Relaxed structures: Cs2KAt3

In Cs2KAt3, a fraction x of the K atoms was replaced by Na. Every composition used one cell of 12 atoms with 2 of these sites, and the atoms and the lattice relaxed.

Cs2KAt3 (P-3m1), relaxed in HSE06 (our DFT code):
{"group": "P-3m1", "cell": {"a": 5.477, "c": 13.527}, "sites": [["At", "1b", 0, 0, 0.5], ["At", "2d", "1/3", "2/3", 0.1462], ["Cs", "2d", "1/3", "2/3", 0.6768], ["K", "1a", 0, 0, 0]]}

Cs4KNaAt6 (C2/m), relaxed in PBEsol (our DFT code):
{"group": "C2/m", "cell": {"a": 27.785, "b": 5.26, "c": 9.12, "beta": 109.04}, "sites": [["At", "4i", 0.0663, 0.5, 0.2191], ["At", "4i", 0.0697, 0, 0.7524], ["At", "4i", 0.2478, 0.5, 0.7395], ["Cs", "4i", 0.156, 0, 0.4868], ["Cs", "4i", 0.1625, 0.5, 0.9988], ["K", "2d", 0, 0.5, 0.5], ["Na", "2a", 0, 0, 0]]}

Cs4KNaAt6 (C2/m), relaxed in r2SCAN (our DFT code):
{"group": "C2/m", "cell": {"a": 28.386, "b": 5.342, "c": 9.264, "beta": 108.93}, "sites": [["At", "4i", 0.0663, 0.5, 0.2197], ["At", "4i", 0.0696, 0, 0.7511], ["At", "4i", 0.248, 0.5, 0.7407], ["Cs", "4i", 0.1562, 0, 0.4873], ["Cs", "4i", 0.1622, 0.5, 0.9983], ["K", "2d", 0, 0.5, 0.5], ["Na", "2a", 0, 0, 0]]}

Cs4KNaAt6 (C2/m), relaxed in LDA (CP2K):
{"group": "C2/m", "cell": {"a": 27.151, "b": 5.162, "c": 8.959, "beta": 109.13}, "sites": [["At", "4i", 0.0663, 0.5, 0.2204], ["At", "4i", 0.0695, 0, 0.7498], ["At", "4i", 0.2481, 0.5, 0.7401], ["Cs", "4i", 0.156, 0, 0.4872], ["Cs", "4i", 0.1623, 0.5, 0.9981], ["K", "2d", 0, 0.5, 0.5], ["Na", "2a", 0, 0, 0]]}

Cs2NaAt3 (P-3m1), relaxed in HSE06 (our DFT code):
{"group": "P-3m1", "cell": {"a": 5.275, "c": 13.369}, "sites": [["At", "1b", 0, 0, 0.5], ["At", "2d", "1/3", "2/3", 0.128], ["Cs", "2d", "1/3", "2/3", 0.6854], ["Na", "1a", 0, 0, 0]]}

Cs2NaAt3 (started in P-3m1), relaxed in PBEsol (our DFT code):
{"group": "C2/m", "cell": {"a": 8.937, "b": 5.161, "c": 13.11, "beta": 90.0}, "sites": [["At", "2c", 0, 0, 0.5], ["At", "4i", 0.1667, 0.5, 0.1274], ["Cs", "4i", 0.1667, 0.5, 0.6858], ["Na", "2a", 0, 0, 0]]}

Cs2NaAt3 (P-3m1), relaxed in r2SCAN (our DFT code):
{"group": "P-3m1", "cell": {"a": 5.236, "c": 13.419}, "sites": [["At", "1b", 0, 0, 0.5], ["At", "2d", "1/3", "2/3", 0.1276], ["Cs", "2d", "1/3", "2/3", 0.6856], ["Na", "1a", 0, 0, 0]]}

Cs2NaAt3 (P-3m1), relaxed in LDA (CP2K):
{"group": "P-3m1", "cell": {"a": 5.073, "c": 12.829}, "sites": [["At", "1b", 0, 0, 0.5], ["At", "2d", "1/3", "2/3", 0.128], ["Cs", "2d", "1/3", "2/3", 0.6855], ["Na", "1a", 0, 0, 0]]}
